Relaxed point defects in Sm3NS3 (Pnma)

Each is one defect in a periodic cell, named by the atoms that it adds and removes. Nearby atoms may have rearranged, and its site needn't be the most stable one. Unless it was free, the lattice is the bulk crystal's, which may come from another functional.

One interstitial P atom (N12PS36Sm36, charge +3), loosely relaxed in HSE06:
85
Lattice="0 -11.8281 0 -12.1643 0 0 0 0 -13.0389" pbc="T T T"
S -1.535 -10.863 -12.926
S -1.535 -6.88 -12.924
S -4.985 -10.849 -11.721
S -4.986 -6.896 -11.721
Sm -2.832 -4.94 -11.562
S -4.979 -2.958 -11.638
Sm -2.834 -0.975 -11.568
Sm -11.384 -2.961 -11.459
Sm -6.943 -8.874 -11.348
Sm -2.619 -8.871 -11.327
Sm -6.974 -4.944 -11.331
Sm -6.974 -0.972 -11.331
Sm -11.593 -10.734 -11.126
Sm -11.587 -7.027 -11.134
S -8.818 -10.838 -10.542
N -0.447 -8.877 -10.453
S -8.814 -6.909 -10.543
S -8.805 -2.96 -10.495
N -0.815 -4.346 -10.269
N -0.808 -1.562 -10.27
P -1.682 -2.952 -10.094
S -2.656 -10.918 -9.201
N -6.519 -8.874 -9.176
S -2.654 -6.829 -9.2
N -6.559 -4.936 -9.161
N -6.561 -0.984 -9.16
Sm -5.498 -10.845 -8.437
Sm -5.497 -6.9 -8.434
Sm -5.596 -2.958 -8.404
Sm -8.624 -8.873 -8.339
Sm -8.665 -4.942 -8.294
Sm -8.666 -0.974 -8.295
Sm -0.952 -8.875 -8.246
S -2.676 -2.955 -8.206
S -11.105 -10.837 -8.034
S -11.107 -6.907 -8.041
Sm -0.855 -4.986 -7.995
Sm -0.85 -0.929 -7.99
S -11.078 -2.96 -7.771
S -7.708 -10.836 -6.653
S -7.709 -6.909 -6.653
S -7.704 -2.958 -6.634
S -4.387 -8.875 -6.464
S -4.465 -4.967 -6.402
S -4.469 -0.951 -6.401
S -1.04 -8.871 -5.221
S -1.042 -4.947 -5.116
S -1.043 -0.97 -5.115
Sm -11.247 -10.818 -4.803
Sm -11.246 -6.927 -4.803
Sm -11.219 -2.958 -4.836
Sm -3.489 -10.836 -4.707
Sm -6.625 -8.873 -4.677
Sm -3.491 -6.912 -4.707
Sm -3.5 -2.959 -4.745
Sm -6.628 -4.946 -4.629
Sm -6.628 -0.973 -4.627
S -9.379 -8.873 -3.984
S -9.399 -4.946 -3.982
S -9.399 -0.97 -3.983
N -5.613 -10.821 -3.914
N -5.614 -6.924 -3.914
N -5.604 -2.959 -3.917
N -11.645 -10.816 -2.654
N -11.645 -6.929 -2.654
N -11.628 -2.96 -2.659
S -3.328 -8.873 -2.493
S -3.353 -4.953 -2.494
S -3.353 -0.967 -2.494
Sm -0.528 -4.915 -2.001
Sm -0.527 -1.005 -2.001
Sm -0.537 -8.873 -1.943
Sm -9.502 -2.957 -1.867
Sm -9.534 -10.828 -1.804
Sm -9.533 -6.923 -1.806
Sm -5.235 -2.959 -1.762
Sm -5.261 -10.828 -1.747
Sm -5.261 -6.917 -1.745
S -7.178 -4.927 -1.362
S -7.177 -0.992 -1.361
S -7.209 -8.873 -1.334
S -10.543 -4.957 -0.113
S -1.599 -2.958 -0.092
S -10.546 -0.964 -0.111
S -10.574 -8.876 -0.035

One interstitial P atom (N12PS36Sm36, charge +2, atomic moments summing to 0.6 μB), loosely relaxed in HSE06:
85
Lattice="0 -11.8281 0 -12.1643 0 0 0 0 -13.0389" pbc="T T T"
S -1.611 -10.851 -12.934
S -1.591 -6.892 -12.922
S -1.637 -3.023 -12.846
S -4.963 -10.858 -11.668
S -4.961 -6.897 -11.666
S -4.983 -2.954 -11.662
Sm -6.88 -8.877 -11.33
Sm -6.916 -4.935 -11.302
Sm -6.917 -0.98 -11.317
Sm -2.572 -8.877 -11.238
Sm -2.606 -4.965 -11.168
Sm -2.63 -0.974 -11.209
Sm -11.598 -10.827 -11.128
Sm -11.597 -6.892 -11.086
Sm -11.598 -2.986 -11.058
S -8.782 -10.826 -10.566
S -8.79 -6.914 -10.56
S -8.8 -2.961 -10.513
N -0.461 -8.869 -10.41
N -0.468 -4.937 -10.361
N -0.475 -0.981 -10.417
N -6.534 -8.886 -9.137
N -6.54 -4.929 -9.127
N -6.547 -0.968 -9.128
S -2.746 -10.832 -9.039
S -2.727 -6.899 -9.013
S -2.728 -2.951 -9.025
Sm -5.522 -10.838 -8.408
Sm -8.664 -8.835 -8.399
Sm -5.516 -6.896 -8.411
Sm -5.52 -2.955 -8.407
Sm -8.67 -1.002 -8.367
Sm -8.658 -4.922 -8.308
Sm -0.863 -0.978 -8.284
Sm -0.866 -8.85 -8.226
Sm -0.847 -4.926 -8.188
S -11.03 -10.823 -8.031
S -11.052 -6.882 -7.903
S -11.089 -2.929 -7.858
S -7.884 -10.823 -6.553
S -7.719 -6.911 -6.627
S -7.719 -2.939 -6.625
S -4.461 -8.859 -6.397
S -4.469 -4.934 -6.401
S -4.424 -0.989 -6.377
Sm -10.634 -10.739 -5.28
S -0.836 -8.897 -5.279
S -0.754 -0.713 -5.285
S -1.053 -4.858 -5.097
Sm -11.276 -6.85 -4.815
Sm -3.531 -10.795 -4.729
Sm -3.522 -6.878 -4.705
Sm -3.573 -2.989 -4.673
Sm -11.236 -2.944 -4.724
Sm -6.627 -8.858 -4.585
Sm -6.666 -4.944 -4.624
Sm -6.621 -0.995 -4.584
N -5.607 -10.839 -3.87
S -9.376 -8.793 -3.911
N -5.622 -6.891 -3.879
S -9.414 -4.896 -3.936
N -5.651 -2.989 -3.871
S -9.383 -0.962 -3.935
P -0.912 -11.248 -3.542
N -11.668 -10.862 -2.858
N -11.688 -6.869 -2.625
N -11.663 -2.955 -2.56
S -3.338 -8.833 -2.54
S -3.366 -4.945 -2.492
S -3.35 -1.086 -2.516
Sm -0.579 -8.713 -1.898
Sm -0.568 -4.942 -1.898
Sm -9.472 -10.856 -1.796
Sm -5.167 -10.86 -1.702
Sm -9.557 -6.881 -1.732
Sm -5.234 -6.908 -1.699
Sm -9.508 -2.995 -1.716
Sm -5.248 -2.984 -1.682
Sm -0.557 -1.245 -1.544
S -7.163 -0.974 -1.369
S -7.164 -8.916 -1.344
S -7.194 -4.954 -1.318
S -10.573 -8.921 -0.175
S -10.563 -4.927 -0.078
S -10.448 -0.966 -0.069

One interstitial P atom (N12PS36Sm36, charge +1), loosely relaxed in HSE06:
85
Lattice="0 -11.8281 0 -12.1643 0 0 0 0 -13.0389" pbc="T T T"
S -1.572 -10.84 -12.921
S -1.59 -6.896 -12.93
S -1.591 -2.954 -12.92
S -4.869 -10.526 -11.708
S -4.905 -3.251 -11.671
Sm -7.864 -0.997 -11.715
S -4.98 -6.89 -11.632
Sm -6.923 -8.83 -11.303
Sm -6.945 -4.983 -11.296
Sm -2.567 -8.833 -11.23
Sm -2.569 -4.958 -11.223
Sm -2.557 -0.973 -11.218
Sm -11.623 -10.816 -11.117
Sm -11.563 -6.899 -11.136
Sm -11.635 -2.979 -11.119
P -5.438 -1.003 -10.69
S -8.884 -10.744 -10.427
N -0.412 -8.852 -10.39
S -8.807 -6.908 -10.444
N -0.419 -4.946 -10.39
S -8.9 -3.068 -10.421
N -0.442 -0.983 -10.38
N -6.583 -1.006 -9.482
N -6.534 -8.871 -9.118
N -6.546 -4.941 -9.113
S -2.669 -10.805 -9.011
S -2.7 -6.901 -9.012
S -2.671 -2.991 -9.013
Sm -5.44 -10.735 -8.428
Sm -5.493 -6.902 -8.412
Sm -5.446 -3.077 -8.423
Sm -8.719 -0.993 -8.308
Sm -0.805 -8.859 -8.229
Sm -8.657 -8.848 -8.244
Sm -8.664 -4.958 -8.234
Sm -0.81 -4.941 -8.227
Sm -0.848 -0.986 -8.216
S -11.034 -10.87 -7.829
S -11.023 -6.899 -7.827
S -11.037 -2.933 -7.826
S -7.627 -10.897 -6.69
S -7.631 -2.912 -6.683
S -7.646 -6.905 -6.591
S -4.465 -8.876 -6.405
S -4.463 -4.931 -6.403
S -4.458 -0.99 -6.436
S -1.092 -8.867 -5.147
S -1.094 -4.926 -5.146
S -1.112 -0.984 -5.128
Sm -11.343 -10.844 -4.81
Sm -11.321 -6.895 -4.795
Sm -11.343 -2.95 -4.811
Sm -3.485 -10.85 -4.723
Sm -3.476 -6.904 -4.712
Sm -3.483 -2.955 -4.722
Sm -6.621 -8.872 -4.574
Sm -6.618 -4.936 -4.572
Sm -6.618 -0.987 -4.625
S -9.429 -4.916 -4.05
S -9.431 -8.882 -4.049
S -9.426 -0.985 -4.047
N -5.597 -10.852 -3.88
N -5.59 -6.903 -3.872
N -5.597 -2.951 -3.877
N -11.685 -10.855 -2.62
N -11.682 -6.898 -2.618
N -11.686 -2.943 -2.62
S -3.334 -8.872 -2.529
S -3.334 -4.931 -2.528
S -3.335 -0.988 -2.512
Sm -9.564 -10.808 -1.88
Sm -0.544 -8.87 -1.893
Sm -0.544 -4.93 -1.894
Sm -9.566 -2.994 -1.882
Sm -0.561 -0.985 -1.898
Sm -9.566 -6.899 -1.804
Sm -5.192 -10.829 -1.704
Sm -5.204 -6.902 -1.699
Sm -5.193 -2.974 -1.707
S -7.165 -8.871 -1.388
S -7.164 -4.932 -1.384
S -7.16 -0.987 -1.402
S -10.503 -8.879 -0.127
S -10.504 -4.919 -0.125
S -10.415 -0.988 -0.088

One interstitial P atom (N12PS36Sm36, atomic moments summing to 0.5 μB), loosely relaxed in HSE06:
85
Lattice="0 -11.8281 0 -12.1643 0 0 0 0 -13.0389" pbc="T T T"
S -1.397 -10.825 -12.934
S -1.556 -6.849 -12.933
S -1.692 -2.897 -12.915
S -4.459 -10.41 -12.174
S -5.214 -3.008 -11.747
Sm -7.744 -1.265 -11.725
S -4.96 -6.919 -11.593
Sm -6.961 -5.082 -11.312
Sm -6.718 -9.155 -11.25
Sm -2.495 -8.773 -11.247
Sm -2.598 -4.901 -11.245
Sm -2.654 -0.823 -11.242
Sm -11.571 -10.801 -11.083
Sm -11.524 -6.848 -11.115
Sm -11.698 -2.914 -11.131
S -8.831 -10.893 -10.477
S -8.742 -7.073 -10.5
N -0.333 -8.806 -10.377
N -0.475 -4.898 -10.407
S -8.982 -3.195 -10.401
N -0.488 -0.933 -10.382
P -5.621 -0.377 -10.431
N -6.686 -1.074 -9.296
N -6.457 -8.955 -9.073
N -6.547 -4.985 -9.136
S -2.748 -2.941 -9.096
S -2.683 -10.724 -9.002
S -2.685 -6.879 -9.023
Sm -5.519 -3.037 -8.511
Sm -5.47 -6.923 -8.425
Sm -8.625 -8.897 -8.32
Sm -8.739 -1.014 -8.284
Sm -0.77 -8.826 -8.23
Sm -8.647 -4.999 -8.239
Sm -0.853 -4.894 -8.243
Sm -0.902 -0.936 -8.238
Sm -5.429 -10.756 -8.129
S -11.026 -6.827 -7.858
S -11.046 -10.849 -7.847
S -11.112 -2.9 -7.809
S -7.651 -2.974 -6.66
S -7.728 -10.899 -6.594
S -7.641 -6.965 -6.607
S -4.413 -8.841 -6.356
S -4.459 -4.942 -6.4
S -4.426 -1.036 -6.411
S -1.052 -8.866 -5.154
S -1.105 -4.926 -5.127
S -1.101 -0.968 -5.117
Sm -11.301 -10.845 -4.818
Sm -11.308 -6.888 -4.799
Sm -11.353 -2.946 -4.82
Sm -3.458 -10.86 -4.698
Sm -3.465 -6.895 -4.682
Sm -3.49 -2.984 -4.702
Sm -6.62 -8.882 -4.581
Sm -6.617 -4.951 -4.575
Sm -6.617 -1.016 -4.627
S -9.43 -4.914 -4.057
S -9.43 -8.868 -4.013
S -9.429 -1.005 -4.033
N -5.589 -10.866 -3.947
N -5.588 -6.917 -3.852
N -5.599 -2.98 -3.869
N -11.663 -10.86 -2.631
S -3.318 -8.892 -2.563
N -11.684 -6.886 -2.629
N -11.696 -2.946 -2.62
S -3.342 -4.955 -2.487
S -3.333 -1.005 -2.508
Sm -0.526 -8.881 -1.904
Sm -0.548 -4.935 -1.898
Sm -9.581 -3.001 -1.888
Sm -0.547 -0.971 -1.889
Sm -9.555 -10.817 -1.841
Sm -9.567 -6.906 -1.797
Sm -5.229 -10.867 -1.741
Sm -5.208 -6.962 -1.682
Sm -5.194 -3 -1.681
S -7.177 -8.907 -1.392
S -7.166 -4.972 -1.391
S -7.174 -1.01 -1.444
S -10.501 -8.866 -0.137
S -10.518 -4.915 -0.13
S -10.378 -1.024 -0.062

One interstitial P atom (N12PS36Sm36, charge -1), relaxed in HSE06:
85
Lattice="0 -11.8281 0 -12.1643 0 0 0 0 -13.0389" pbc="T T T"
S -1.606 -10.808 -12.998
S -1.608 -6.932 -13
S -1.602 -2.957 -12.997
S -4.973 -2.957 -11.756
S -4.976 -10.835 -11.702
S -4.977 -6.903 -11.701
Sm -6.919 -8.869 -11.352
Sm -6.916 -4.93 -11.358
Sm -6.913 -0.983 -11.358
Sm -2.572 -8.869 -11.276
Sm -2.555 -4.952 -11.328
Sm -2.554 -0.961 -11.326
Sm -11.584 -10.831 -11.223
Sm -11.587 -6.912 -11.226
Sm -11.582 -2.957 -11.22
S -8.806 -10.834 -10.586
S -8.809 -6.905 -10.586
S -8.776 -2.955 -10.62
N -0.448 -8.872 -10.469
N -0.422 -4.948 -10.524
N -0.421 -0.969 -10.523
N -6.537 -8.871 -9.183
N -6.593 -4.942 -9.185
P -2.971 -2.959 -9.246
N -6.59 -0.97 -9.185
S -2.705 -10.827 -9.072
S -2.707 -6.915 -9.072
Sm -5.519 -10.854 -8.461
Sm -5.521 -6.884 -8.464
Sm -8.659 -8.867 -8.357
Sm -8.71 -4.939 -8.372
Sm -5.646 -2.955 -8.419
Sm -8.71 -0.971 -8.374
Sm -0.833 -8.87 -8.295
Sm -0.768 -4.968 -8.34
Sm -0.768 -0.952 -8.338
S -10.965 -2.96 -8.039
S -11.036 -10.814 -7.918
S -11.035 -6.93 -7.91
S -2.173 -2.96 -7.292
S -7.719 -10.836 -6.679
S -7.717 -6.903 -6.677
S -7.795 -2.955 -6.641
S -4.483 -8.871 -6.434
S -4.58 -4.983 -6.405
S -4.579 -0.934 -6.405
S -1.099 -8.868 -5.203
S -1.087 -4.995 -5.028
S -1.084 -0.915 -5.034
Sm -11.369 -2.956 -4.853
Sm -11.316 -10.823 -4.833
Sm -3.53 -10.843 -4.753
Sm -11.315 -6.911 -4.832
Sm -3.529 -6.9 -4.752
Sm -3.539 -2.96 -4.782
Sm -6.661 -8.872 -4.647
Sm -6.689 -4.937 -4.622
Sm -6.689 -0.98 -4.624
S -9.421 -8.868 -4.028
S -9.47 -4.924 -4.044
S -9.471 -0.987 -4.042
N -5.647 -10.827 -3.905
N -5.647 -6.915 -3.904
N -5.683 -2.957 -3.928
N -11.678 -10.815 -2.661
N -11.677 -6.924 -2.659
N -11.706 -2.954 -2.688
S -3.362 -8.872 -2.557
S -3.39 -4.924 -2.545
S -3.39 -0.992 -2.547
Sm -0.558 -8.87 -1.953
Sm -0.571 -4.942 -2.003
Sm -0.572 -0.97 -2.001
Sm -9.597 -2.958 -1.865
Sm -9.571 -10.838 -1.841
Sm -9.572 -6.903 -1.839
Sm -5.262 -2.958 -1.765
Sm -5.245 -10.838 -1.749
Sm -5.244 -6.904 -1.748
S -7.18 -8.872 -1.372
S -7.19 -4.939 -1.406
S -7.19 -0.976 -1.407
S -10.536 -8.871 -0.165
S -10.557 -4.93 -0.193
S -10.556 -0.984 -0.194

One interstitial Fe atom (FeN12S36Sm36, charge +2, atomic moments summing to 3.6 μB), loosely relaxed in r2SCAN:
85
Lattice="0 -11.8281 0 -12.1643 0 0 0 0 -13.0389" pbc="T T T"
S -1.62 -10.92 -12.888
S -1.647 -6.902 -12.938
S -1.625 -2.885 -12.89
Fe -0.483 -0.998 -12.303
S -5.032 -10.836 -11.705
S -5 -6.901 -11.678
S -5.033 -2.96 -11.704
Sm -6.985 -8.852 -11.336
Sm -2.655 -8.863 -11.259
Sm -6.983 -4.948 -11.335
Sm -2.658 -4.941 -11.255
Sm -6.994 -0.984 -11.346
Sm -2.99 -0.984 -11.178
Sm -11.636 -6.902 -11.117
Sm -11.515 -10.608 -10.953
Sm -11.509 -3.202 -10.945
S -8.796 -10.84 -10.496
S -8.859 -6.898 -10.499
S -8.792 -2.957 -10.495
N -0.431 -0.992 -10.474
N -0.537 -8.811 -10.347
N -0.537 -4.996 -10.344
S -2.766 -10.871 -9.075
N -6.575 -8.866 -9.14
S -2.803 -6.905 -9.072
N -6.574 -4.931 -9.138
S -2.763 -2.934 -9.074
N -6.552 -0.984 -9.148
Sm -5.548 -10.83 -8.393
Sm -5.546 -6.898 -8.403
Sm -5.547 -2.965 -8.391
Sm -8.702 -8.849 -8.282
Sm -8.701 -4.949 -8.28
Sm -8.685 -0.984 -8.303
Sm -0.923 -0.987 -8.227
Sm -0.988 -8.846 -8.139
Sm -0.989 -4.966 -8.135
S -11.131 -10.825 -7.955
S -11.134 -2.981 -7.955
S -11.134 -6.905 -7.846
S -7.762 -10.839 -6.6
S -7.73 -6.9 -6.586
S -7.762 -2.958 -6.599
S -4.416 -8.867 -6.428
S -4.416 -4.933 -6.427
S -4.44 -0.985 -6.422
S -1.028 -0.985 -5.225
S -1.073 -8.866 -5.147
S -1.073 -4.928 -5.145
Sm -11.203 -10.8 -4.898
Sm -11.204 -2.994 -4.897
Sm -11.255 -6.897 -4.828
Sm -3.472 -10.842 -4.721
Sm -3.444 -6.901 -4.704
Sm -3.475 -2.958 -4.721
Sm -6.631 -8.859 -4.61
Sm -6.631 -4.943 -4.609
Sm -6.65 -0.986 -4.626
S -9.395 -8.846 -3.975
S -9.395 -4.949 -3.974
S -9.426 -0.985 -4
N -5.614 -10.842 -3.898
N -5.578 -6.9 -3.879
N -5.615 -2.957 -3.897
N -11.667 -10.81 -2.716
N -11.668 -2.986 -2.715
N -11.675 -6.899 -2.624
S -3.335 -8.9 -2.476
S -3.336 -4.901 -2.48
S -3.348 -0.986 -2.521
Sm -0.552 -0.983 -2.248
Sm -0.551 -8.86 -1.943
Sm -0.55 -4.939 -1.941
Sm -9.536 -10.819 -1.826
Sm -9.538 -6.899 -1.756
Sm -9.539 -2.979 -1.824
Sm -5.242 -10.841 -1.709
Sm -5.188 -6.9 -1.681
Sm -5.239 -2.958 -1.709
S -7.181 -8.859 -1.343
S -7.18 -4.938 -1.343
S -7.217 -0.989 -1.339
S -10.584 -0.984 -0.176
S -10.561 -8.889 -0.073
S -10.559 -4.912 -0.07

One interstitial Fe atom (FeN12S36Sm36, charge +4, atomic moments summing to 3.5 μB), loosely relaxed in r2SCAN:
85
Lattice="0 -11.8281 0 -12.1643 0 0 0 0 -13.0389" pbc="T T T"
S -1.642 -6.897 -12.972
S -1.576 -10.985 -12.897
S -1.577 -2.812 -12.896
Fe -0.498 -0.986 -12.35
S -4.999 -10.818 -11.746
S -4.99 -6.898 -11.69
S -4.997 -2.979 -11.748
Sm -6.981 -8.833 -11.357
Sm -6.983 -4.963 -11.357
Sm -6.974 -0.985 -11.36
Sm -2.673 -8.823 -11.268
Sm -2.677 -4.98 -11.267
Sm -11.641 -6.9 -11.147
Sm -3.104 -0.985 -11.105
Sm -11.486 -10.567 -10.952
Sm -11.489 -3.236 -10.951
N -0.533 -0.989 -10.578
S -8.779 -10.848 -10.538
S -8.866 -6.899 -10.537
S -8.781 -2.95 -10.539
N -0.544 -8.815 -10.371
N -0.547 -4.989 -10.371
N -6.577 -8.87 -9.153
N -6.578 -4.928 -9.154
N -6.527 -0.985 -9.157
S -2.759 -10.874 -9.108
S -2.805 -6.903 -9.103
S -2.759 -2.928 -9.111
Sm -5.55 -10.822 -8.377
Sm -5.547 -6.897 -8.418
Sm -5.55 -2.975 -8.378
Sm -8.697 -8.84 -8.312
Sm -8.699 -4.957 -8.31
Sm -8.678 -0.986 -8.332
Sm -0.995 -8.83 -8.143
Sm -0.998 -4.975 -8.145
Sm -0.988 -0.989 -8.143
S -11.167 -10.863 -8.016
S -11.167 -2.944 -8.013
S -11.142 -6.9 -7.89
S -7.796 -10.836 -6.618
S -7.745 -6.9 -6.601
S -7.794 -2.964 -6.618
S -4.383 -8.856 -6.451
S -4.384 -4.943 -6.451
S -4.394 -0.986 -6.45
S -1.008 -0.986 -5.257
S -1.033 -8.877 -5.16
S -1.032 -4.923 -5.16
Sm -11.15 -10.801 -4.938
Sm -11.202 -6.901 -4.875
Sm -11.151 -2.996 -4.938
Sm -3.471 -10.832 -4.732
Sm -3.418 -6.901 -4.717
Sm -3.472 -2.968 -4.732
Sm -6.644 -0.988 -4.673
Sm -6.615 -8.851 -4.639
Sm -6.614 -4.954 -4.637
S -9.373 -8.855 -3.97
S -9.374 -4.943 -3.971
S -9.4 -0.986 -3.991
N -5.614 -10.843 -3.933
N -5.543 -6.901 -3.893
N -5.614 -2.958 -3.933
N -11.642 -10.829 -2.751
N -11.645 -6.901 -2.669
N -11.642 -2.972 -2.748
S -3.319 -8.928 -2.455
S -3.318 -4.87 -2.457
S -3.346 -0.986 -2.525
Sm -0.556 -0.986 -2.338
Sm -0.524 -8.845 -2.011
Sm -0.523 -4.959 -2.012
Sm -9.505 -10.803 -1.859
Sm -9.503 -2.995 -1.86
Sm -9.51 -6.902 -1.762
Sm -5.272 -10.849 -1.739
Sm -5.171 -6.899 -1.688
Sm -5.273 -2.951 -1.739
S -7.18 -8.855 -1.352
S -7.182 -4.944 -1.353
S -7.261 -0.985 -1.318
S -10.576 -8.907 -0.096
S -10.576 -4.897 -0.097
S -10.643 -0.989 -0.139

One interstitial Fe atom (FeN12S36Sm36, atomic moments summing to 2.2 μB), loosely relaxed in r2SCAN:
85
Lattice="0 -11.8281 0 -12.1643 0 0 0 0 -13.0389" pbc="T T T"
S -1.64 -6.899 -12.955
S -1.639 -10.884 -12.918
S -1.635 -2.915 -12.919
Fe -0.518 -0.982 -12.434
S -5.022 -10.829 -11.683
S -4.996 -6.901 -11.684
S -5.02 -2.968 -11.686
Sm -6.975 -8.857 -11.348
Sm -6.969 -4.946 -11.347
Sm -6.963 -0.988 -11.35
Sm -2.633 -8.87 -11.245
Sm -2.633 -4.93 -11.245
Sm -11.622 -6.9 -11.131
Sm -2.884 -0.986 -11.128
Sm -11.532 -10.706 -10.997
Sm -11.534 -3.093 -10.998
S -8.788 -10.851 -10.503
S -8.848 -6.898 -10.512
S -8.789 -2.952 -10.508
N -0.464 -0.985 -10.465
N -0.521 -8.817 -10.367
N -0.52 -4.983 -10.367
N -6.567 -8.866 -9.155
N -6.566 -4.932 -9.154
N -6.547 -0.987 -9.152
S -2.76 -10.84 -9.023
S -2.788 -6.901 -9.041
S -2.758 -2.963 -9.023
Sm -5.536 -10.83 -8.415
Sm -5.536 -6.899 -8.424
Sm -5.534 -2.966 -8.413
Sm -8.704 -8.856 -8.304
Sm -8.704 -4.942 -8.305
Sm -8.682 -0.986 -8.312
Sm -0.861 -0.987 -8.286
Sm -0.942 -8.841 -8.176
Sm -0.941 -4.965 -8.174
S -11.083 -10.813 -7.941
S -11.083 -2.989 -7.944
S -11.084 -6.903 -7.848
S -7.74 -10.837 -6.605
S -7.71 -6.9 -6.604
S -7.739 -2.964 -6.604
S -4.443 -8.863 -6.425
S -4.444 -4.936 -6.426
S -4.458 -0.988 -6.422
S -1.078 -8.866 -5.163
S -1.078 -4.928 -5.167
S -1.033 -0.988 -5.218
Sm -11.212 -10.803 -4.909
Sm -11.209 -2.995 -4.91
Sm -11.268 -6.894 -4.831
Sm -3.467 -10.843 -4.743
Sm -3.445 -6.899 -4.723
Sm -3.468 -2.962 -4.742
Sm -6.629 -8.865 -4.606
Sm -6.627 -4.939 -4.605
Sm -6.647 -0.988 -4.613
S -9.396 -8.846 -4.001
S -9.393 -4.95 -4
S -9.431 -0.985 -4.004
N -5.604 -10.844 -3.891
N -5.58 -6.901 -3.879
N -5.604 -2.958 -3.891
N -11.66 -10.804 -2.719
N -11.658 -2.995 -2.721
N -11.676 -6.901 -2.631
S -3.34 -0.988 -2.561
S -3.327 -8.888 -2.515
S -3.324 -4.912 -2.515
Sm -0.548 -0.987 -2.266
Sm -0.551 -8.867 -1.923
Sm -0.548 -4.933 -1.923
Sm -9.541 -10.822 -1.827
Sm -9.537 -6.899 -1.78
Sm -9.54 -2.98 -1.825
Sm -5.208 -10.841 -1.703
Sm -5.18 -6.898 -1.685
Sm -5.205 -2.961 -1.702
S -7.162 -8.866 -1.361
S -7.163 -4.936 -1.36
S -7.19 -0.989 -1.365
S -10.553 -0.987 -0.154
S -10.538 -8.882 -0.086
S -10.539 -4.918 -0.086

One interstitial Fe atom (FeN12S36Sm36, charge +1, atomic moments summing to 2.8 μB), loosely relaxed in r2SCAN:
85
Lattice="0 -11.8281 0 -12.1643 0 0 0 0 -13.0389" pbc="T T T"
S -1.613 -10.879 -12.884
S -1.654 -6.901 -12.934
S -1.62 -2.897 -12.89
Fe -0.405 -0.969 -12.44
S -5.03 -10.833 -11.692
S -5.013 -6.904 -11.672
S -5.025 -2.965 -11.687
Sm -6.989 -8.861 -11.335
Sm -6.988 -4.94 -11.335
Sm -6.983 -0.987 -11.345
Sm -2.659 -8.864 -11.234
Sm -2.653 -4.933 -11.242
Sm -2.866 -0.981 -11.175
Sm -11.641 -6.89 -11.106
Sm -11.553 -3.106 -10.955
Sm -11.547 -10.659 -10.93
S -8.809 -10.841 -10.499
S -8.86 -6.901 -10.5
S -8.807 -2.957 -10.5
N -0.472 -0.981 -10.449
N -0.54 -8.806 -10.333
N -0.541 -4.979 -10.347
N -6.581 -8.869 -9.141
N -6.581 -4.937 -9.142
N -6.567 -0.987 -9.146
S -2.777 -10.849 -9.028
S -2.806 -6.897 -9.04
S -2.781 -2.944 -9.029
Sm -5.551 -10.836 -8.403
Sm -5.548 -6.9 -8.408
Sm -5.553 -2.967 -8.403
Sm -8.712 -8.854 -8.286
Sm -8.714 -4.942 -8.289
Sm -8.698 -0.985 -8.307
Sm -0.893 -0.986 -8.26
Sm -0.983 -4.951 -8.153
Sm -0.992 -8.842 -8.136
S -11.124 -10.804 -7.933
S -11.119 -2.988 -7.939
S -11.131 -6.9 -7.84
S -7.761 -10.837 -6.596
S -7.73 -6.9 -6.593
S -7.765 -2.962 -6.596
S -4.432 -8.866 -6.423
S -4.436 -4.94 -6.42
S -4.456 -0.989 -6.417
S -1.082 -4.938 -5.152
S -1.029 -0.992 -5.2
S -1.081 -8.868 -5.144
Sm -11.209 -10.804 -4.902
Sm -11.203 -3.009 -4.908
Sm -11.268 -6.901 -4.818
Sm -3.476 -10.843 -4.732
Sm -3.455 -6.903 -4.709
Sm -3.474 -2.965 -4.734
Sm -6.632 -8.861 -4.609
Sm -6.634 -4.942 -4.608
Sm -6.652 -0.988 -4.613
S -9.399 -8.848 -3.992
S -9.395 -4.964 -3.995
S -9.43 -0.989 -4.007
N -5.614 -10.838 -3.889
N -5.586 -6.9 -3.871
N -5.613 -2.961 -3.89
N -11.669 -10.813 -2.717
N -11.665 -2.999 -2.723
N -11.685 -6.902 -2.622
S -3.335 -8.889 -2.493
S -3.338 -4.916 -2.493
S -3.348 -0.986 -2.537
Sm -0.555 -0.998 -2.266
Sm -0.555 -8.873 -1.923
Sm -0.559 -4.934 -1.926
Sm -9.545 -10.818 -1.827
Sm -9.551 -6.905 -1.758
Sm -9.536 -2.994 -1.835
Sm -5.222 -10.839 -1.7
Sm -5.188 -6.903 -1.675
Sm -5.221 -2.958 -1.7
S -7.176 -4.939 -1.352
S -7.188 -0.986 -1.363
S -7.179 -8.866 -1.349
S -10.498 -1 -0.172
S -10.555 -8.89 -0.074
S -10.553 -4.916 -0.081
